Relaxed structures: I4/mmm ZrAl3(001) on Fddd TiGe2(111)

6 cells of ZrAl3(001) on 4 of TiGe2(111), with [010] along [2-1-1]; the film is strained by +2.4% and −1.0% in the plane and −0.3% along its normal. The learned potential PET-MAD placed the film on the substrate, for up to three pairs of terminations. DFT then relaxed up to 6 Å on each side of the interface, with the rest of the substrate held and the rest of the film rigid, and the same atoms of each slab alone.

The interface (72 Al, 48 Ge, 24 Ti and 24 Zr atoms), relaxed in r2SCAN+rVV10:
168
Lattice="6.2376 4.8769 0 -7.4165 9.7539 0 0 0 40.96" pbc="T T F"
Ge 1.297 2.634 6.704
Ge -2.411 7.51 6.704
Ge 2.562 7.51 6.704
Ge -1.147 12.387 6.704
Ge -0.976 5.349 7.346
Ge 3.997 5.349 7.346
Ge -4.684 10.226 7.346
Ge 0.288 10.226 7.346
Ti -1.128 2.826 7.769
Ti -4.837 7.703 7.769
Ti 0.136 7.703 7.769
Ti -3.572 12.58 7.769
Ti -3.58 4.829 8.657
Ti 1.393 4.829 8.657
Ti -7.288 9.706 8.657
Ti -2.315 9.706 8.657
Ge 1.385 2.206 9.153
Ge -2.323 7.083 9.153
Ge 2.65 7.083 9.153
Ge -1.058 11.96 9.153
Ge -1.131 4.207 9.957
Ge 3.841 4.207 9.957
Ge -4.84 9.084 9.957
Ge 0.133 9.084 9.957
Ge -1.107 1.59 10.307
Ge -4.816 6.467 10.307
Ge 0.157 6.467 10.307
Ge -3.551 11.344 10.307
Ge 1.351 3.561 11.32
Ge -2.357 8.438 11.32
Ge 2.616 8.438 11.32
Ge -1.092 13.315 11.32
Ti -2.367 5.823 11.604
Ti 2.606 5.823 11.604
Ti -6.075 10.7 11.604
Ti -1.102 10.7 11.604
Ti -1.146 2.882 12.54
Ti -4.899 7.786 12.617
Ti 0.12 7.778 12.552
Ti -3.624 12.669 12.589
Ge 0.042 5.179 12.884
Ge 5.012 5.194 12.987
Ge -3.689 10.095 13.01
Ge 1.307 10.101 12.965
Ge -2.479 7.058 13.845
Ge 1.244 2.172 13.935
Ge 2.541 7.035 13.899
Ge -1.216 11.983 13.897
Ge -2.425 4.362 14.181
Ge -1.209 9.346 14.161
Ge 2.567 4.403 14.387
Ge -6.107 9.286 14.414
Ge 0.062 6.529 15.061
Ge -1.271 1.702 15.238
Ge -3.765 11.449 15.344
Ti 0.039 3.92 15.427
Ti 1.26 8.767 15.371
Ge 1.212 11.355 15.381
Ti -3.573 8.72 15.486
Ti -2.395 13.651 15.506
Ti -2.417 5.795 16.201
Ti -1.209 10.65 16.373
Ti 2.395 5.876 16.538
Ti 1.151 0.922 16.603
Ge -1.084 8.102 16.832
Ge 2.934 8.45 17.289
Ge 1.771 3.392 17.425
Ge -0.55 12.963 17.382
Ge -0.149 5.562 17.527
Ge 4.903 5.651 17.634
Ge -3.448 10.188 17.607
Ge -3.699 7.242 17.726
Zr 0.678 7.842 19.169
Zr -2.433 5.392 19.346
Al 0.941 10.723 19.401
Zr 0.052 2.239 19.543
Zr 3.159 4.6 19.545
Al 3.487 7.407 19.508
Zr -4.967 8.766 19.475
Zr -1.817 11.263 19.497
Al -4.622 11.591 19.464
Al -2.107 8.376 19.566
Al -1.488 14.041 19.663
Al 0.386 5.018 19.853
Al -0.902 6.726 21.51
Al -3.689 7.068 21.533
Al 2.205 9.118 21.471
Al -0.545 9.531 21.508
Al 1.604 3.4 21.626
Al -1.262 3.813 21.575
Al 4.704 5.877 21.601
Al 1.927 6.333 21.561
Al -3.355 9.936 21.565
Al -6.146 10.36 21.591
Al -0.216 12.359 21.573
Al -3.04 12.786 21.588
Zr 0.018 2.216 23.608
Zr 3.137 4.662 23.597
Zr -2.46 5.465 23.578
Zr 0.665 7.92 23.579
Zr -4.916 8.713 23.578
Zr -1.797 11.146 23.578
Al 0.337 5.071 23.703
Al 3.454 7.509 23.73
Al -2.127 8.305 23.693
Al 0.998 10.749 23.706
Al -4.593 11.558 23.746
Al -1.477 13.996 23.72
Al 1.581 3.436 25.838
Al -1.217 3.842 25.828
Al 4.699 5.875 25.838
Al 1.902 6.28 25.828
Al -0.891 6.687 25.838
Al -3.689 7.093 25.828
Al 2.227 9.126 25.838
Al -0.57 9.531 25.828
Al -3.364 9.939 25.838
Al -6.162 10.344 25.828
Al -0.245 12.377 25.838
Al -3.043 12.783 25.828
Al 0.018 2.218 27.967
Al 3.137 4.656 27.967
Al -2.454 5.469 27.967
Al 0.665 7.908 27.967
Al -4.926 8.72 27.967
Al -1.808 11.159 27.967
Zr 0.342 5.062 28.085
Zr 3.461 7.501 28.085
Zr -2.13 8.314 28.085
Zr 0.989 10.752 28.085
Zr -4.603 11.565 28.085
Zr -1.484 14.003 28.085
Al 1.574 3.437 30.092
Al -1.221 3.844 30.095
Al 4.692 5.875 30.092
Al 1.897 6.283 30.095
Al -0.898 6.688 30.092
Al -3.693 7.096 30.095
Al 2.22 9.126 30.092
Al -0.575 9.534 30.095
Al -3.371 9.939 30.092
Al -6.166 10.347 30.095
Al -0.252 12.378 30.092
Al -3.047 12.785 30.095
Zr 0.338 5.062 32.119
Zr 3.457 7.5 32.119
Zr -2.134 8.313 32.119
Zr 0.985 10.752 32.119
Zr -4.606 11.565 32.119
Zr -1.487 14.003 32.119
Al 0.013 2.218 32.217
Al 3.132 4.656 32.217
Al -2.459 5.469 32.217
Al 0.66 7.907 32.217
Al -4.931 8.72 32.217
Al -1.812 11.159 32.217
Al 1.573 3.439 34.305
Al -1.22 3.843 34.313
Al 4.692 5.877 34.305
Al 1.899 6.281 34.313
Al -0.899 6.69 34.305
Al -3.692 7.094 34.313
Al 2.22 9.129 34.305
Al -0.573 9.533 34.313
Al -3.371 9.941 34.305
Al -6.165 10.346 34.313
Al -0.253 12.38 34.305
Al -3.046 12.784 34.313

The strained slab of I4/mmm ZrAl3(001) alone (72 Al and 24 Zr atoms), relaxed in r2SCAN+rVV10:
96
Lattice="6.2376 4.8769 0 -7.4165 9.7539 0 0 0 28" pbc="T T F"
Al 0.323 5.029 6.519
Al 3.442 7.467 6.519
Al -2.149 8.28 6.519
Al 0.97 10.719 6.519
Al -4.621 11.532 6.519
Al -1.502 13.97 6.519
Zr 0 2.184 6.71
Zr 3.119 4.623 6.71
Zr -2.472 5.436 6.71
Zr 0.646 7.874 6.71
Zr -4.945 8.687 6.71
Zr -1.826 11.125 6.71
Al 1.558 3.404 8.668
Al -1.237 3.809 8.656
Al 4.677 5.842 8.668
Al 1.882 6.248 8.656
Al -0.914 6.655 8.668
Al -3.709 7.061 8.656
Al 2.205 9.093 8.668
Al -0.59 9.499 8.656
Al -3.386 9.906 8.668
Al -6.181 10.312 8.656
Al -0.267 12.345 8.668
Al -3.062 12.75 8.656
Zr -0.001 2.184 10.692
Zr 3.117 4.623 10.692
Zr -2.474 5.436 10.692
Zr 0.645 7.874 10.692
Zr -4.946 8.687 10.692
Zr -1.827 11.125 10.692
Al 0.322 5.029 10.822
Al 3.441 7.467 10.822
Al -2.15 8.28 10.822
Al 0.969 10.719 10.822
Al -4.622 11.531 10.822
Al -1.503 13.97 10.822
Al -1.237 3.808 12.95
Al 1.882 6.247 12.95
Al -3.709 7.06 12.95
Al -0.59 9.498 12.95
Al -6.181 10.311 12.95
Al -3.062 12.749 12.95
Al 1.561 3.403 12.96
Al 4.68 5.841 12.96
Al -0.911 6.654 12.96
Al 2.207 9.093 12.96
Al -3.383 9.905 12.96
Al -0.265 12.344 12.96
Al -0.002 2.185 15.089
Al 3.117 4.623 15.089
Al -2.474 5.436 15.089
Al 0.645 7.874 15.089
Al -4.946 8.687 15.089
Al -1.827 11.126 15.089
Zr 0.322 5.029 15.207
Zr 3.441 7.467 15.207
Zr -2.15 8.28 15.207
Zr 0.969 10.719 15.207
Zr -4.622 11.531 15.207
Zr -1.503 13.97 15.207
Al 1.554 3.403 17.214
Al -1.241 3.811 17.217
Al 4.673 5.842 17.214
Al 1.878 6.249 17.217
Al -0.918 6.655 17.214
Al -3.713 7.062 17.217
Al 2.201 9.093 17.214
Al -0.594 9.501 17.217
Al -3.39 9.906 17.214
Al -6.185 10.314 17.217
Al -0.272 12.344 17.214
Al -3.067 12.752 17.217
Zr 0.319 5.029 19.241
Zr 3.437 7.467 19.241
Zr -2.154 8.28 19.241
Zr 0.965 10.718 19.241
Zr -4.626 11.531 19.241
Zr -1.507 13.97 19.241
Al -0.007 2.184 19.339
Al 3.112 4.623 19.339
Al -2.479 5.436 19.339
Al 0.64 7.874 19.339
Al -4.951 8.687 19.339
Al -1.832 11.125 19.339
Al 1.553 3.406 21.427
Al -1.24 3.81 21.435
Al 4.672 5.844 21.427
Al 1.879 6.248 21.435
Al -0.919 6.657 21.427
Al -3.712 7.061 21.435
Al 2.2 9.095 21.427
Al -0.593 9.499 21.435
Al -3.391 9.908 21.427
Al -6.184 10.312 21.435
Al -0.272 12.347 21.427
Al -3.065 12.751 21.435

The interface (72 Al, 48 Ge, 24 Ti and 24 Zr atoms), relaxed in r2SCAN+rVV10:
168
Lattice="6.2376 4.8769 0 -7.4165 9.7539 0 0 0 40.96" pbc="T T F"
Ge 1.297 2.634 6.736
Ge -2.411 7.51 6.736
Ge 2.562 7.51 6.736
Ge -1.147 12.387 6.736
Ge -0.976 5.349 7.377
Ge 3.997 5.349 7.377
Ge -4.684 10.226 7.377
Ge 0.288 10.226 7.377
Ti -1.128 2.826 7.801
Ti -4.837 7.703 7.801
Ti 0.136 7.703 7.801
Ti -3.572 12.58 7.801
Ti -3.58 4.829 8.688
Ti 1.393 4.829 8.688
Ti -7.288 9.706 8.688
Ti -2.315 9.706 8.688
Ge 1.385 2.206 9.185
Ge -2.323 7.083 9.185
Ge 2.65 7.083 9.185
Ge -1.058 11.96 9.185
Ge -1.131 4.207 9.989
Ge 3.841 4.207 9.989
Ge -4.84 9.084 9.989
Ge 0.133 9.084 9.989
Ge -1.107 1.59 10.339
Ge -4.816 6.467 10.339
Ge 0.157 6.467 10.339
Ge -3.551 11.344 10.339
Ge 1.351 3.561 11.352
Ge -2.357 8.438 11.352
Ge 2.616 8.438 11.352
Ge -1.092 13.315 11.352
Ti -2.367 5.823 11.635
Ti 2.606 5.823 11.635
Ti -6.075 10.7 11.635
Ti -1.102 10.7 11.635
Ti -1.143 2.886 12.619
Ti -4.867 7.805 12.604
Ti 0.123 7.776 12.595
Ti -3.607 12.674 12.606
Ge 0.062 5.174 12.932
Ge 5.014 5.187 12.968
Ge -3.665 10.126 13.029
Ge 1.316 10.121 13.008
Ge 2.556 7.02 13.904
Ge -2.467 7.083 13.876
Ge -1.19 11.946 13.928
Ge 1.287 2.201 13.971
Ge -2.474 4.46 14.197
Ge -1.185 9.353 14.225
Ge -6.094 9.297 14.363
Ge 2.6 4.359 14.455
Ge -1.153 1.609 15.243
Ge 0.087 6.498 15.151
Ti 1.253 8.744 15.326
Ti -3.653 8.734 15.419
Ge -3.7 11.454 15.395
Ti -0.05 3.917 15.503
Ge 1.272 11.39 15.51
Ti -2.33 13.638 15.511
Ti -2.485 5.785 16.397
Ti -1.179 10.648 16.468
Ti -6.107 10.709 16.517
Ti 2.502 5.781 16.561
Ge 3.654 8.067 16.796
Ge -1.407 8.097 16.875
Ge -0.291 12.982 17.208
Ge -0.188 5.74 17.594
Ge 1.403 3.381 17.688
Ge 1.59 9.533 17.658
Ge -3.584 9.924 17.711
Ge 4.88 5.268 17.75
Al -2.579 5.152 19.301
Al 3.34 7.143 19.324
Al 0.599 7.56 19.326
Al -0.111 1.868 19.443
Al 3.001 4.383 19.431
Al -2.334 8.002 19.358
Al -5.091 8.496 19.41
Al -1.99 10.88 19.423
Al -4.821 11.352 19.414
Al 0.67 10.62 19.553
Al -1.597 13.614 19.594
Al 0.224 4.619 19.723
Al -1.044 6.339 21.517
Zr -3.852 6.786 21.548
Al 2.049 8.825 21.45
Al -3.516 9.622 21.502
Al 1.412 3.119 21.637
Zr -1.423 3.483 21.595
Al 4.56 5.535 21.557
Zr 1.782 5.979 21.618
Zr -0.748 9.179 21.558
Zr -6.296 10.036 21.619
Al -0.418 12.067 21.639
Zr -3.224 12.455 21.593
Al -2.627 5.141 23.632
Al 0.505 7.583 23.636
Al -2.289 7.977 23.632
Al -5.07 8.396 23.65
Al 0.828 10.416 23.629
Al -1.974 10.815 23.648
Al -0.147 1.886 23.663
Al 2.984 4.335 23.659
Al 0.172 4.742 23.653
Al 3.299 7.18 23.65
Al -4.755 11.237 23.657
Al -1.646 13.676 23.662
Zr -1.378 3.513 25.679
Zr 1.741 5.951 25.679
Zr -3.85 6.764 25.679
Zr -0.732 9.203 25.679
Zr -6.323 10.016 25.679
Zr -3.204 12.454 25.679
Al 1.416 3.107 25.796
Al 4.535 5.545 25.796
Al -1.056 6.358 25.796
Al 2.063 8.796 25.796
Al -3.528 9.609 25.796
Al -0.409 12.048 25.796
Al -0.143 1.888 27.925
Al 2.976 4.327 27.925
Al 0.183 4.734 27.936
Al -2.615 5.14 27.925
Al 3.301 7.172 27.936
Al 0.504 7.578 27.925
Al -2.289 7.985 27.936
Al -5.087 8.391 27.925
Al 0.829 10.424 27.936
Al -1.969 10.829 27.925
Al -4.762 11.237 27.936
Al -1.643 13.675 27.936
Al -1.377 3.515 30.017
Al 1.742 5.953 30.017
Al -3.849 6.766 30.017
Al -0.73 9.205 30.017
Al -6.321 10.017 30.017
Al -3.202 12.456 30.017
Zr 1.42 3.108 30.182
Zr 4.539 5.546 30.182
Zr -1.052 6.359 30.182
Zr 2.067 8.798 30.182
Zr -3.524 9.61 30.182
Zr -0.406 12.049 30.182
Al -0.143 1.891 32.191
Al 2.976 4.33 32.191
Al 0.179 4.737 32.197
Al -2.615 5.143 32.191
Al 3.298 7.176 32.197
Al 0.504 7.581 32.191
Al -2.293 7.988 32.197
Al -5.087 8.394 32.191
Al 0.826 10.427 32.197
Al -1.969 10.832 32.191
Al -4.765 11.24 32.197
Al -1.646 13.678 32.197
Zr 1.413 3.109 34.143
Zr 4.532 5.547 34.143
Zr -1.059 6.36 34.143
Zr 2.06 8.799 34.143
Zr -3.531 9.612 34.143
Zr -0.412 12.05 34.143
Al -1.384 3.519 34.327
Al 1.735 5.957 34.327
Al -3.856 6.77 34.327
Al -0.738 9.209 34.327
Al -6.328 10.022 34.327
Al -3.21 12.46 34.327

The strained slab of I4/mmm ZrAl3(001) alone (72 Al and 24 Zr atoms), relaxed in r2SCAN+rVV10:
96
Lattice="6.2376 4.8769 0 -7.4165 9.7539 0 0 0 28" pbc="T T F"
Al -0.129 1.879 6.582
Al 2.99 4.317 6.582
Al 0.195 4.724 6.572
Al -2.601 5.13 6.582
Al 3.313 7.163 6.572
Al 0.518 7.569 6.582
Al -2.278 7.975 6.572
Al -5.073 8.381 6.582
Al 0.841 10.414 6.572
Al -1.954 10.82 6.582
Al -4.75 11.227 6.572
Al -1.631 13.665 6.572
Al 1.431 3.098 8.671
Zr -1.365 3.505 8.692
Al 4.55 5.537 8.671
Zr 1.754 5.943 8.692
Al -1.041 6.349 8.671
Zr -3.837 6.756 8.692
Al 2.077 8.788 8.671
Zr -0.718 9.194 8.692
Al -3.514 9.601 8.671
Zr -6.309 10.007 8.692
Al -0.395 12.039 8.671
Zr -3.19 12.446 8.692
Al -0.128 1.879 10.772
Al 2.99 4.317 10.772
Al 0.195 4.724 10.763
Al -2.6 5.13 10.772
Al 3.314 7.162 10.763
Al 0.518 7.568 10.772
Al -2.277 7.975 10.763
Al -5.073 8.381 10.772
Al 0.842 10.413 10.763
Al -1.954 10.82 10.772
Al -4.749 11.226 10.763
Al -1.63 13.665 10.763
Zr -1.363 3.504 12.79
Zr 1.755 5.943 12.79
Zr -3.836 6.756 12.79
Zr -0.717 9.194 12.79
Zr -6.308 10.007 12.79
Zr -3.189 12.445 12.79
Al 1.431 3.098 12.908
Al 4.55 5.536 12.908
Al -1.041 6.349 12.908
Al 2.078 8.788 12.908
Al -3.513 9.601 12.908
Al -0.394 12.039 12.908
Al -0.128 1.88 15.037
Al 2.991 4.318 15.037
Al 0.198 4.725 15.047
Al -2.6 5.131 15.037
Al 3.316 7.164 15.047
Al 0.518 7.569 15.037
Al -2.275 7.977 15.047
Al -5.072 8.382 15.037
Al 0.844 10.415 15.047
Al -1.954 10.821 15.037
Al -4.747 11.228 15.047
Al -1.628 13.666 15.047
Al -1.362 3.506 17.129
Al 1.757 5.945 17.129
Al -3.834 6.757 17.129
Al -0.715 9.196 17.129
Al -6.306 10.009 17.129
Al -3.188 12.447 17.129
Zr 1.435 3.099 17.294
Zr 4.554 5.538 17.294
Zr -1.037 6.35 17.294
Zr 2.082 8.789 17.294
Zr -3.51 9.602 17.294
Zr -0.391 12.04 17.294
Al -0.128 1.883 19.303
Al 2.991 4.321 19.303
Al 0.194 4.728 19.309
Al -2.6 5.134 19.303
Al 3.313 7.167 19.309
Al 0.518 7.572 19.303
Al -2.278 7.98 19.309
Al -5.072 8.385 19.303
Al 0.841 10.418 19.309
Al -1.954 10.824 19.303
Al -4.75 11.231 19.309
Al -1.631 13.669 19.309
Zr 1.428 3.1 21.255
Zr 4.547 5.539 21.255
Zr -1.044 6.352 21.255
Zr 2.075 8.79 21.255
Zr -3.516 9.603 21.255
Zr -0.397 12.041 21.255
Al -1.369 3.51 21.439
Al 1.749 5.949 21.439
Al -3.841 6.762 21.439
Al -0.723 9.2 21.439
Al -6.314 10.013 21.439
Al -3.195 12.451 21.439
